Relaxed structures from a DFT study of the ligand transfer F* + SiCl2(CH3)2 → Cl* + SiFCl(CH3)2, which hands Cl to a top Zr atom (originally bonded to 6 F) on β-ZrF4(100)

They can include metastable forms and reference structures, such as a clean host or a free molecule. Learned potentials proposed many of the starting structures, and made any amorphous part.

A slab (C2Cl2F128H6SiZr32), relaxed in r2SCAN+rVV10 with the first 54 atoms held:
171
Lattice="12.5928 0 0 3.1541 12.1914 0 0 0 32.5" pbc="T T F"
F 8.293 0.229 6.013
F 3.203 1.425 6
F 3.574 6.325 6.014
F 11.076 7.521 6
F 10.513 4.226 6.604
F 6.764 6.041 6.618
F 5.794 10.322 6.604
F 14.638 12.137 6.618
F 1.495 4.386 6.896
F 9.369 10.482 6.896
F 5.878 0.895 7.079
F 13.751 6.991 7.079
F 4.005 3.724 7.285
F 11.879 9.819 7.285
Zr 4.113 1.719 7.613
Zr 2.83 5.574 7.57
Zr 11.987 7.815 7.613
Zr 10.704 11.67 7.57
F 10.845 2.102 8.087
F 6.126 8.197 8.088
F 8.74 5.354 8.188
F 4.021 11.45 8.188
F 11.486 5.972 8.32
F 6.767 12.068 8.32
F 4.787 5.819 8.4
F 12.66 11.915 8.4
Zr 11.532 0.152 8.48
Zr 10.416 4.125 8.471
Zr 6.812 6.248 8.48
Zr 5.697 10.221 8.471
F 7.436 0.999 9.049
F 2.662 2.151 9
F 2.717 7.094 9.049
F 10.536 8.247 9.001
F 0.376 1.393 9.327
F 5.309 2.244 9.284
F 8.855 3.015 9.265
F 12.305 3.808 9.312
F 6.688 4.335 9.289
F 8.249 7.488 9.327
F 13.182 8.34 9.285
F 4.135 9.111 9.265
F 7.586 9.904 9.312
F 14.561 10.431 9.289
F 2.225 4.56 9.396
F 10.1 10.656 9.396
F 10.72 0.757 10.428
Zr 7.088 2.545 10.386
Zr 1.327 2.974 10.4
F 10.132 5.055 10.414
F 6.001 6.853 10.428
Zr 2.369 8.641 10.386
Zr 9.201 9.069 10.4
F 5.413 11.15 10.414
F 6.204 0.954 11.441
F 14.077 7.052 11.441
F 9.701 7.29 11.446
F 1.834 1.194 11.455
F 8.64 1.644 11.491
F 3.101 3.349 11.479
F 8.03 4.057 11.456
F 13.393 4.646 11.534
F 3.92 7.739 11.491
F 10.965 9.431 11.5
F 3.312 10.149 11.462
F 8.67 10.739 11.538
F 12.283 2.46 11.568
F 5.627 3.472 11.558
F 7.558 8.558 11.562
F 13.499 9.571 11.562
Zr 9.38 5.391 12.341
Zr 4.662 11.486 12.349
F 12.213 0.096 12.359
Zr 10.609 1.464 12.365
F 10.294 3.488 12.39
F 7.491 6.195 12.365
Zr 5.887 7.56 12.367
F 5.57 9.584 12.393
F 5.087 5.685 12.747
F 11.385 5.695 12.764
F 6.668 11.781 12.779
F 12.966 11.781 12.75
F 2.684 5.181 13.132
F 10.563 11.265 13.125
F 4.609 1.788 13.174
Zr 4.297 3.816 13.171
Zr 13.398 5.986 13.157
F 12.48 7.883 13.167
Zr 12.176 9.912 13.177
Zr 8.684 12.082 13.155
F 1.495 0.645 13.98
F 6.918 1.252 13.957
F 9.304 1.788 13.976
F 2.627 2.838 13.981
F 13.039 4.039 14.003
F 8.61 4.339 14.009
F 9.381 6.756 13.962
F 2.184 7.365 13.956
F 4.581 7.883 13.986
F 8.371 10.134 14.03
F 3.896 10.422 14.029
F 11.8 1.838 14.092
F 6.225 3.647 14.065
F 7.086 7.962 14.079
F 10.547 8.935 14.067
F 14.091 9.752 14.087
F 4.879 0.169 15.099
Zr 0.968 2.331 15.124
Zr 7.825 2.721 15.112
F 4.161 4.599 15.1
F 12.75 6.266 15.111
Zr 8.849 8.405 15.136
Zr 3.098 8.811 15.125
F 12.034 10.722 15.106
F 9.601 3.225 16.082
F 1.883 3.967 16.132
F 4.859 9.26 16.141
F 8.245 0.947 16.206
F 2.656 1.537 16.186
F 6.062 2.186 16.183
F 8.091 6.769 16.218
F 3.479 7.018 16.189
F 10.485 7.541 16.24
F 13.928 8.29 16.214
F 0.286 0.692 16.287
F 9.752 9.981 16.262
F 12.155 3.047 16.467
F 7.363 4.212 16.503
F 7.438 9.151 16.472
F 15.25 10.32 16.533
Zr 4.503 1.127 17.033
Zr 11.214 11.227 17.045
Zr 3.341 5.125 17.059
F 5.408 5.728 17.085
Zr 12.371 7.204 17.056
F 6.705 11.484 17.132
F 11.473 5.342 17.204
F 13.275 11.755 17.201
F 4.17 3.24 17.344
F 11.972 9.288 17.34
F 9.365 12.145 17.41
F 14.092 6.05 17.473
Zr 10.661 3.51 17.946
Zr 7.274 5.737 17.878
Zr 15.182 11.842 17.912
Zr 5.995 9.634 17.953
F 9.186 5.163 18.196
F 4.5 11.224 18.248
F 11.501 1.545 18.41
F 6.934 7.65 18.433
F 9.089 2.57 18.506
F 4.519 8.648 18.662
F 4.372 1.134 18.907
Cl 1.59 3.008 18.922
F 3.629 5.411 18.906
F 12.2 7.23 18.929
F 11.329 11.301 18.916
F 6.71 4.909 19.471
F 6.935 10.161 19.5
F 11.278 4.047 19.648
F 14.701 11.09 19.562
H 1.914 5.825 20.748
H 4.26 3.671 20.821
Si 1.841 3.402 20.986
H 12.84 5.266 20.997
H 3.84 1.989 21.187
C 13.876 5.125 21.299
C 3.593 3.028 21.4
Cl 0.591 2.045 21.886
H 13.965 5.345 22.365
H 3.763 3.219 22.462

A slab (C2Cl2F128H6SiZr32), relaxed in r2SCAN+rVV10 with the first 54 atoms held:
171
Lattice="12.5928 0 0 3.1541 12.1914 0 0 0 32.5" pbc="T T F"
F 8.293 0.229 6.013
F 3.203 1.425 6
F 3.574 6.325 6.014
F 11.076 7.521 6
F 10.513 4.226 6.604
F 6.764 6.041 6.618
F 5.794 10.322 6.604
F 14.638 12.137 6.618
F 1.495 4.386 6.896
F 9.369 10.482 6.896
F 5.878 0.895 7.079
F 13.751 6.991 7.079
F 4.005 3.724 7.285
F 11.879 9.819 7.285
Zr 4.113 1.719 7.613
Zr 2.83 5.574 7.57
Zr 11.987 7.815 7.613
Zr 10.704 11.67 7.57
F 10.845 2.102 8.087
F 6.126 8.197 8.088
F 8.74 5.354 8.188
F 4.021 11.45 8.188
F 11.486 5.972 8.32
F 6.767 12.068 8.32
F 4.787 5.819 8.4
F 12.66 11.915 8.4
Zr 11.532 0.152 8.48
Zr 10.416 4.125 8.471
Zr 6.812 6.248 8.48
Zr 5.697 10.221 8.471
F 7.436 0.999 9.049
F 2.662 2.151 9
F 2.717 7.094 9.049
F 10.536 8.247 9.001
F 0.376 1.393 9.327
F 5.309 2.244 9.284
F 8.855 3.015 9.265
F 12.305 3.808 9.312
F 6.688 4.335 9.289
F 8.249 7.488 9.327
F 13.182 8.34 9.285
F 4.135 9.111 9.265
F 7.586 9.904 9.312
F 14.561 10.431 9.289
F 2.225 4.56 9.396
F 10.1 10.656 9.396
F 10.72 0.757 10.428
Zr 7.088 2.545 10.386
Zr 1.327 2.974 10.4
F 10.132 5.055 10.414
F 6.001 6.853 10.428
Zr 2.369 8.641 10.386
Zr 9.201 9.069 10.4
F 5.413 11.15 10.414
F 1.834 1.196 11.446
F 14.084 7.044 11.433
F 9.701 7.287 11.448
F 6.209 0.963 11.462
F 8.641 1.644 11.489
F 3.101 3.348 11.489
F 8.028 4.055 11.457
F 13.4 4.639 11.545
F 3.92 7.737 11.487
F 10.963 9.43 11.497
F 3.311 10.15 11.461
F 8.666 10.744 11.535
F 12.281 2.461 11.566
F 5.623 3.474 11.559
F 7.558 8.559 11.559
F 13.501 9.572 11.559
Zr 9.381 5.388 12.344
Zr 4.66 11.487 12.345
F 12.208 0.096 12.361
Zr 10.607 1.463 12.365
F 10.289 3.484 12.393
F 7.494 6.195 12.363
Zr 5.886 7.563 12.367
F 5.571 9.587 12.388
F 12.961 11.78 12.744
F 5.099 5.684 12.763
F 11.39 5.685 12.765
F 6.665 11.783 12.778
F 2.697 5.192 13.142
F 12.477 7.885 13.133
F 10.559 11.258 13.117
F 4.612 1.787 13.192
Zr 4.303 3.816 13.174
Zr 13.405 5.998 13.15
Zr 12.174 9.913 13.177
Zr 8.677 12.072 13.166
F 1.492 0.664 13.957
F 6.913 1.215 14.009
F 9.291 1.774 13.977
F 2.635 2.861 14.002
F 13.063 4.065 14.039
F 8.607 4.326 14.016
F 9.383 6.747 13.962
F 2.18 7.378 13.962
F 4.573 7.892 13.973
F 8.376 10.123 14.023
F 3.896 10.434 14.025
F 11.8 1.86 14.088
F 6.234 3.627 14.068
F 7.083 7.965 14.07
F 10.557 8.924 14.075
F 14.082 9.757 14.088
F 4.856 0.147 15.111
Zr 0.975 2.333 15.125
Zr 7.819 2.704 15.122
F 4.184 4.59 15.117
F 12.741 6.31 15.089
Zr 8.846 8.394 15.137
Zr 3.101 8.828 15.135
F 12.024 10.733 15.106
F 9.613 3.201 16.064
F 4.873 9.247 16.123
F 2.657 1.493 16.152
F 6.053 2.187 16.204
F 1.893 3.92 16.228
F 8.039 6.758 16.184
F 3.508 7.02 16.185
F 10.455 7.525 16.247
F 13.94 8.312 16.233
F 0.283 0.675 16.252
F 8.283 0.957 16.269
F 9.754 9.97 16.256
F 12.189 3.042 16.481
F 7.392 4.206 16.526
F 7.437 9.16 16.462
F 15.268 10.352 16.513
Zr 12.367 7.21 17.036
Zr 4.492 1.107 17.054
Zr 3.346 5.131 17.055
F 11.495 5.334 17.098
Zr 11.214 11.211 17.058
F 5.395 5.689 17.244
F 6.675 11.485 17.222
F 11.941 9.257 17.348
F 13.281 11.584 17.279
F 4.097 3.194 17.358
F 14.093 6.064 17.429
F 9.363 12.131 17.385
Zr 10.633 3.579 17.898
Zr 7.331 5.725 17.91
Zr 15.213 11.899 17.91
Zr 5.999 9.553 17.959
F 11.112 1.526 18.156
F 9.296 5.342 18.179
F 4.424 10.952 18.245
F 7.077 7.638 18.446
F 8.982 2.9 18.614
F 4.623 8.382 18.599
F 4.467 1.161 18.938
F 3.414 5.16 18.937
F 12.164 7.168 18.905
F 11.27 11.267 18.934
Cl 1.288 1.601 18.974
F 11.627 3.934 19.479
F 6.918 10.074 19.522
F 6.854 4.953 19.555
F 14.783 11.395 19.676
H 3.61 2.773 20.886
Si 1.482 1.597 21.12
H 2.267 3.911 21.092
C 2.678 2.955 21.423
H 11.746 0.94 21.493
H 11.931 2.709 21.485
Cl 5.42 11.969 21.577
C 12.38 1.769 21.807
H 2.9 3.02 22.491
H 12.44 1.759 22.898

A slab (C2Cl2F128H6SiZr32), relaxed in r2SCAN+rVV10 with the first 54 atoms held:
171
Lattice="12.5928 0 0 3.1541 12.1914 0 0 0 32.5" pbc="T T F"
F 8.293 0.229 6.013
F 3.203 1.425 6
F 3.574 6.325 6.014
F 11.076 7.521 6
F 10.513 4.226 6.604
F 6.764 6.041 6.618
F 5.794 10.322 6.604
F 14.638 12.137 6.618
F 1.495 4.386 6.896
F 9.369 10.482 6.896
F 5.878 0.895 7.079
F 13.751 6.991 7.079
F 4.005 3.724 7.285
F 11.879 9.819 7.285
Zr 4.113 1.719 7.613
Zr 2.83 5.574 7.57
Zr 11.987 7.815 7.613
Zr 10.704 11.67 7.57
F 10.845 2.102 8.087
F 6.126 8.197 8.088
F 8.74 5.354 8.188
F 4.021 11.45 8.188
F 11.486 5.972 8.32
F 6.767 12.068 8.32
F 4.787 5.819 8.4
F 12.66 11.915 8.4
Zr 11.532 0.152 8.48
Zr 10.416 4.125 8.471
Zr 6.812 6.248 8.48
Zr 5.697 10.221 8.471
F 7.436 0.999 9.049
F 2.662 2.151 9
F 2.717 7.094 9.049
F 10.536 8.247 9.001
F 0.376 1.393 9.327
F 5.309 2.244 9.284
F 8.855 3.015 9.265
F 12.305 3.808 9.312
F 6.688 4.335 9.289
F 8.249 7.488 9.327
F 13.182 8.34 9.285
F 4.135 9.111 9.265
F 7.586 9.904 9.312
F 14.561 10.431 9.289
F 2.225 4.56 9.396
F 10.1 10.656 9.396
F 10.72 0.757 10.428
Zr 7.088 2.545 10.386
Zr 1.327 2.974 10.4
F 10.132 5.055 10.414
F 6.001 6.853 10.428
Zr 2.369 8.641 10.386
Zr 9.201 9.069 10.4
F 5.413 11.15 10.414
F 6.196 0.954 11.435
F 14.091 7.047 11.447
F 9.712 7.288 11.445
F 1.832 1.194 11.456
F 8.638 1.643 11.488
F 3.094 3.34 11.494
F 8.028 4.058 11.458
F 3.923 7.743 11.49
F 10.96 9.44 11.497
F 13.493 9.576 11.542
F 3.309 10.155 11.457
F 8.667 10.743 11.534
F 12.282 2.46 11.567
F 5.622 3.467 11.563
F 13.394 4.636 11.552
F 7.569 8.553 11.566
Zr 9.383 5.395 12.339
Zr 4.663 11.485 12.346
F 12.213 0.099 12.37
Zr 10.61 1.465 12.367
F 10.29 3.487 12.385
F 7.494 6.196 12.366
Zr 5.887 7.56 12.37
F 5.578 9.582 12.375
F 5.087 5.683 12.75
F 12.962 11.783 12.739
F 11.387 5.677 12.781
F 6.667 11.78 12.788
F 2.689 5.178 13.134
F 12.479 7.88 13.131
F 10.562 11.27 13.135
F 4.599 1.786 13.182
Zr 4.291 3.815 13.176
Zr 13.399 5.987 13.168
Zr 12.181 9.911 13.165
Zr 8.685 12.082 13.151
F 6.913 1.279 13.927
F 1.493 0.645 13.989
F 9.304 1.794 13.972
F 2.641 2.846 14.048
F 8.611 4.349 14.008
F 9.385 6.763 13.962
F 2.179 7.349 13.988
F 4.577 7.886 13.978
F 14.098 9.734 14.049
F 8.373 10.127 14.016
F 3.913 10.418 14.005
F 11.81 1.853 14.099
F 6.217 3.671 14.066
F 13.08 4.058 14.075
F 7.086 7.963 14.084
F 10.562 8.932 14.066
F 4.907 0.156 15.108
Zr 7.815 2.734 15.095
F 4.156 4.607 15.116
F 12.722 6.314 15.105
Zr 8.859 8.414 15.135
Zr 3.099 8.829 15.13
F 12.058 10.723 15.087
Zr 0.969 2.296 15.164
F 9.593 3.222 16.072
F 4.88 9.26 16.128
F 8.211 0.974 16.175
F 2.664 1.468 16.207
F 6.043 2.211 16.164
F 8.084 6.768 16.213
F 3.504 7.035 16.204
F 13.947 8.326 16.239
F 9.767 10.02 16.233
F 0.279 0.69 16.348
F 1.884 3.877 16.289
F 10.47 7.567 16.26
F 15.282 10.414 16.403
F 12.154 3.049 16.488
F 7.366 4.22 16.515
F 7.458 9.152 16.478
Zr 4.529 1.114 17.037
Zr 3.34 5.136 17.048
Zr 11.258 11.25 17.023
Zr 12.371 7.228 17.056
F 13.289 11.869 17.077
F 11.468 5.359 17.163
F 5.393 5.714 17.193
F 6.748 11.466 17.181
F 11.968 9.311 17.333
F 4.128 3.205 17.363
F 14.085 6.056 17.431
F 9.403 12.163 17.429
Zr 10.648 3.527 17.92
Zr 7.304 5.74 17.893
Zr 5.993 9.598 17.943
Zr 15.141 11.785 17.975
F 9.227 5.202 18.209
F 4.486 11.145 18.2
F 11.429 1.536 18.371
F 6.989 7.657 18.447
F 9.065 2.65 18.552
F 4.547 8.551 18.622
H 1.828 1.818 18.68
F 4.398 1.128 18.922
F 3.474 5.221 18.923
F 12.175 7.229 18.922
F 14.37 10.362 18.943
F 11.426 11.376 18.89
H 0.947 3.176 19.442
F 11.499 4.006 19.543
F 6.793 4.936 19.513
F 6.839 10.15 19.547
C 1.76 2.461 19.561
H 2.701 3.008 19.652
Cl 12.562 0.045 20.674
H 6.447 11.983 20.938
Si 1.516 1.467 21.091
C 2.938 0.484 21.703
H 3.758 1.16 21.957
Cl 0.746 2.638 22.569
H 5.817 12.112 22.594

A slab (ClF127Zr32), relaxed in r2SCAN+rVV10 with the first 54 atoms held:
160
Lattice="12.5928 0 0 3.1541 12.1914 0 0 0 32.5" pbc="T T F"
F 8.293 0.229 6.013
F 3.203 1.425 6
F 3.574 6.325 6.014
F 11.076 7.521 6
F 10.513 4.226 6.604
F 6.764 6.041 6.618
F 5.794 10.322 6.604
F 14.638 12.137 6.618
F 1.495 4.386 6.896
F 9.369 10.482 6.896
F 5.878 0.895 7.079
F 13.751 6.991 7.079
F 4.005 3.724 7.285
F 11.879 9.819 7.285
Zr 4.113 1.719 7.613
Zr 2.83 5.574 7.57
Zr 11.987 7.815 7.613
Zr 10.704 11.67 7.57
F 10.845 2.102 8.087
F 6.126 8.197 8.088
F 8.74 5.354 8.188
F 4.021 11.45 8.188
F 11.486 5.972 8.32
F 6.767 12.068 8.32
F 4.787 5.819 8.4
F 12.66 11.915 8.4
Zr 11.532 0.152 8.48
Zr 10.416 4.125 8.471
Zr 6.812 6.248 8.48
Zr 5.697 10.221 8.471
F 7.436 0.999 9.049
F 2.662 2.151 9
F 2.717 7.094 9.049
F 10.536 8.247 9.001
F 0.376 1.393 9.327
F 5.309 2.244 9.284
F 8.855 3.015 9.265
F 12.305 3.808 9.312
F 6.688 4.335 9.289
F 8.249 7.488 9.327
F 13.182 8.34 9.285
F 4.135 9.111 9.265
F 7.586 9.904 9.312
F 14.561 10.431 9.289
F 2.225 4.56 9.396
F 10.1 10.656 9.396
F 10.72 0.757 10.428
Zr 7.088 2.545 10.386
Zr 1.327 2.974 10.4
F 10.132 5.055 10.414
F 6.001 6.853 10.428
Zr 2.369 8.641 10.386
Zr 9.201 9.069 10.4
F 5.413 11.15 10.414
F 6.209 0.952 11.436
F 1.831 1.193 11.448
F 14.08 7.05 11.44
F 9.704 7.287 11.448
F 8.641 1.645 11.491
F 3.088 3.341 11.502
F 8.03 4.055 11.461
F 13.39 4.644 11.538
F 3.921 7.741 11.491
F 10.964 9.434 11.497
F 3.31 10.152 11.459
F 8.67 10.739 11.538
F 12.281 2.461 11.564
F 5.623 3.477 11.556
F 7.562 8.555 11.565
F 13.496 9.572 11.556
Zr 9.381 5.391 12.344
Zr 4.662 11.486 12.343
F 12.213 0.099 12.365
Zr 10.607 1.465 12.367
F 10.291 3.488 12.389
F 7.492 6.193 12.367
Zr 5.888 7.56 12.367
F 5.571 9.583 12.388
F 5.086 5.687 12.746
F 12.964 11.783 12.748
F 11.388 5.683 12.776
F 6.668 11.78 12.772
F 4.606 1.789 13.148
F 2.686 5.171 13.137
F 10.563 11.272 13.126
Zr 4.302 3.818 13.179
Zr 13.401 5.987 13.157
F 12.479 7.884 13.16
Zr 12.176 9.914 13.174
Zr 8.682 12.085 13.153
F 1.507 0.66 13.966
F 6.909 1.263 13.957
F 9.301 1.793 13.982
F 13.085 4.033 14.03
F 8.617 4.339 14.023
F 9.382 6.757 13.963
F 2.194 7.359 13.955
F 4.586 7.885 13.984
F 8.365 10.141 14.033
F 3.898 10.431 14.019
F 11.803 1.856 14.084
F 2.678 2.84 14.074
F 6.222 3.656 14.07
F 7.089 7.955 14.082
F 10.541 8.942 14.055
F 14.094 9.751 14.069
F 4.862 0.189 15.088
Zr 0.972 2.308 15.14
Zr 7.818 2.725 15.121
F 4.17 4.632 15.108
F 12.751 6.271 15.097
Zr 8.85 8.408 15.135
Zr 3.099 8.818 15.119
F 12.038 10.724 15.103
F 9.579 3.195 16.127
F 4.858 9.288 16.125
F 0.219 0.657 16.237
F 8.219 0.955 16.205
F 2.593 1.472 16.248
F 6.047 2.202 16.191
F 8.118 6.761 16.24
F 3.502 7.045 16.208
F 10.488 7.573 16.227
F 13.923 8.295 16.192
F 1.869 3.907 16.256
F 9.747 9.998 16.256
F 12.156 3.033 16.477
F 7.356 4.225 16.518
F 7.436 9.131 16.468
F 15.227 10.325 16.504
Zr 4.489 1.119 17.039
Zr 3.336 5.138 17.05
Zr 12.367 7.217 17.046
Zr 11.213 11.237 17.045
F 11.445 5.361 17.134
F 6.73 11.454 17.119
F 5.393 5.714 17.204
F 13.268 11.826 17.176
F 4.104 3.208 17.331
F 11.983 9.31 17.334
F 14.08 6.064 17.439
F 9.359 12.157 17.421
Zr 7.303 5.736 17.909
Zr 5.995 9.625 17.947
Zr 15.168 11.818 17.909
Zr 10.714 3.522 17.953
F 9.215 5.118 18.238
F 4.499 11.233 18.207
F 11.672 1.538 18.445
F 6.953 7.651 18.441
F 9.235 2.519 18.629
F 4.516 8.629 18.628
F 4.288 1.122 18.903
F 3.46 5.204 18.918
F 12.157 7.232 18.909
F 11.327 11.316 18.913
F 11.63 4.042 19.512
F 6.791 4.935 19.525
F 6.904 10.156 19.507
Cl 14.506 10.731 19.853
